Relaxed structures: Fm-3m Li2Se(111) on C2/m As2Te3(001)

4 cells of Li2Se(111) on 2 of As2Te3(001), with [10-1] along [010]; the film is strained by +0.5% and −4.5% in the plane and +1.0% along its normal. The learned potential PET-MAD placed the film on the substrate, for up to three pairs of terminations. DFT then relaxed up to 6 Å on each side of the interface, with the rest of the substrate held and the rest of the film rigid, and the same atoms of each slab alone.

The interface (24 As, 48 Li, 24 Se and 36 Te atoms), relaxed in r2SCAN+rVV10:
132
Lattice="4.0217 0 0 0 14.6534 0 0 0 64" pbc="T T F"
As 2.025 6.978 7.27
As 0.015 14.304 7.27
Te 0.003 2.103 8.117
Te 2.014 9.429 8.117
Te 0.014 5.908 8.707
Te 2.025 13.234 8.707
As 2.007 1.299 10.086
As 4.018 8.626 10.086
Te 2.012 3.805 11.182
Te 0.001 11.132 11.182
Te 4.02 0.297 11.838
Te 2.009 7.623 11.838
As 0 2.824 12.935
As 2.011 10.151 12.935
Te 0 5.442 14.394
Te 2.011 12.769 14.394
Te 2.011 1.92 14.866
Te 0 9.246 14.866
As 2.011 4.353 15.892
As 0 11.679 15.892
As 0 0.545 17.146
As 2.011 7.871 17.146
Te 0 2.978 18.172
Te 2.011 10.305 18.172
Te 0 6.782 18.644
Te 2.011 14.108 18.644
As 2.011 2.074 20.104
As 0 9.4 20.104
Te 2.011 4.606 21.189
Te 0 11.932 21.189
Te 0 1.101 21.839
Te 2.011 8.428 21.839
As 0 3.634 22.924
As 2.011 10.96 22.924
Te 0 6.252 24.384
Te 2.011 13.579 24.384
Te 2.011 2.729 24.856
Te 0 10.056 24.856
As 2.011 5.162 25.882
As 0 12.489 25.882
As 0 1.354 27.136
As 2.011 8.681 27.136
Te 0 3.788 28.162
Te 2.011 11.114 28.162
Te 2.011 0.265 28.634
Te 0 7.591 28.634
As 2.011 2.883 30.093
As 0 10.21 30.093
Te 2.009 5.394 31.194
Te 0.001 12.712 31.243
Te 0 1.885 31.821
Te 2.011 9.245 31.817
As 0 4.391 32.898
As 2.011 11.713 32.975
Te 4.02 7.13 34.033
Te 2.013 14.385 34.439
Te 2.008 3.65 34.918
Te 0.001 10.808 34.892
As 2.009 6.164 35.562
As 0.002 13.238 35.88
Li 0.013 3.56 37.774
Li 0.011 10.787 37.824
Li 2.022 14.636 37.824
Li 2.023 7.225 38.025
Se 2.021 12.141 38.588
Se 0.011 1.167 38.65
Se 2.024 4.791 38.738
Se 0.012 8.45 38.723
Li 0.011 13.399 39.532
Li 2.023 2.393 39.58
Li 0.013 6.025 39.624
Li 2.023 9.709 39.588
Li 2.022 12.132 41.245
Li 0.012 1.138 41.252
Li 2.023 4.791 41.306
Li 0.012 8.459 41.283
Se 0.012 13.37 42.143
Se 2.023 2.374 42.174
Se 0.012 6.044 42.194
Se 2.023 9.719 42.17
Li 0.012 3.631 43.05
Li 2.022 7.294 43.05
Li 0.012 10.957 43.05
Li 2.022 14.621 43.05
Li 2.025 2.369 44.757
Li 0.014 6.033 44.757
Li 2.024 9.696 44.757
Li 0.014 13.36 44.757
Se 0.013 3.611 45.64
Se 2.023 7.274 45.64
Se 0.013 10.938 45.64
Se 2.023 14.601 45.64
Li 0.012 1.189 46.522
Li 2.022 4.852 46.522
Li 0.012 8.515 46.522
Li 2.022 12.179 46.522
Li 0.014 3.591 48.228
Li 2.025 7.254 48.228
Li 0.014 10.917 48.228
Li 2.024 14.581 48.228
Se 0.013 1.169 49.112
Se 2.023 4.832 49.112
Se 0.013 8.495 49.112
Se 2.023 12.159 49.112
Li 2.022 2.41 49.994
Li 0.012 6.073 49.994
Li 2.022 9.736 49.994
Li 0.012 13.4 49.994
Li 0.014 1.148 51.7
Li 2.025 4.812 51.7
Li 0.014 8.475 51.7
Li 2.024 12.138 51.7
Se 2.021 2.395 52.564
Se 0.01 6.058 52.564
Se 2.021 9.721 52.564
Se 0.01 13.385 52.564
Li 0.01 3.638 53.456
Li 2.021 7.301 53.456
Li 0.01 10.965 53.456
Li 2.021 14.628 53.456
Li 2.028 2.389 55.133
Li 0.018 6.052 55.133
Li 2.028 9.716 55.133
Li 0.018 13.379 55.133
Se 0.013 3.62 56.057
Se 2.024 7.284 56.057
Se 0.013 10.947 56.057
Se 2.024 14.61 56.057
Li 0.013 1.202 56.772
Li 2.023 4.866 56.772
Li 0.013 8.529 56.772
Li 2.023 12.192 56.772

The strained slab of Fm-3m Li2Se(111) alone (48 Li and 24 Se atoms), relaxed in r2SCAN+rVV10:
72
Lattice="4.0217 0 0 0 14.6534 0 0 0 32" pbc="T T F"
Li 0.015 3.57 6.607
Li 2.027 7.233 6.607
Li 0.014 10.896 6.607
Li 2.026 14.56 6.606
Se 0.014 1.151 7.322
Se 2.026 4.814 7.321
Se 0.016 8.478 7.322
Se 2.024 12.142 7.322
Li 2.026 2.387 8.239
Li 0.016 6.049 8.242
Li 2.026 9.713 8.242
Li 0.013 13.377 8.242
Li 0.012 1.135 9.915
Li 2.022 4.796 9.92
Li 0.012 8.461 9.915
Li 2.023 12.124 9.915
Se 2.022 2.381 10.809
Se 0.011 6.044 10.811
Se 2.022 9.707 10.81
Se 0.011 13.37 10.81
Li 0.01 3.63 11.672
Li 2.021 7.293 11.672
Li 0.01 10.957 11.672
Li 2.021 14.62 11.672
Li 2.023 2.369 13.378
Li 0.012 6.032 13.378
Li 2.023 9.696 13.378
Li 0.012 13.359 13.378
Se 0.011 3.61 14.261
Se 2.022 7.274 14.261
Se 0.011 10.937 14.261
Se 2.022 14.6 14.261
Li 0.01 1.188 15.144
Li 2.021 4.851 15.144
Li 0.01 8.515 15.144
Li 2.021 12.178 15.144
Li 0.012 3.59 16.85
Li 2.023 7.253 16.85
Li 0.012 10.917 16.85
Li 2.023 14.58 16.85
Se 0.011 1.168 17.733
Se 2.022 4.832 17.733
Se 0.011 8.495 17.733
Se 2.022 12.158 17.733
Li 2.021 2.409 18.616
Li 0.01 6.072 18.616
Li 2.021 9.736 18.616
Li 0.01 13.399 18.616
Li 0.012 1.148 20.322
Li 2.023 4.811 20.322
Li 0.012 8.475 20.322
Li 2.023 12.138 20.322
Se 2.019 2.394 21.185
Se 0.009 6.057 21.185
Se 2.019 9.721 21.185
Se 0.009 13.384 21.185
Li 0.009 3.637 22.078
Li 2.02 7.301 22.078
Li 0.009 10.964 22.078
Li 2.02 14.627 22.078
Li 2.027 2.388 23.755
Li 0.016 6.051 23.755
Li 2.027 9.715 23.755
Li 0.016 13.378 23.755
Se 0.012 3.62 24.679
Se 2.023 7.283 24.679
Se 0.012 10.947 24.679
Se 2.023 14.61 24.679
Li 0.011 1.202 25.394
Li 2.022 4.865 25.394
Li 0.011 8.528 25.394
Li 2.022 12.192 25.394
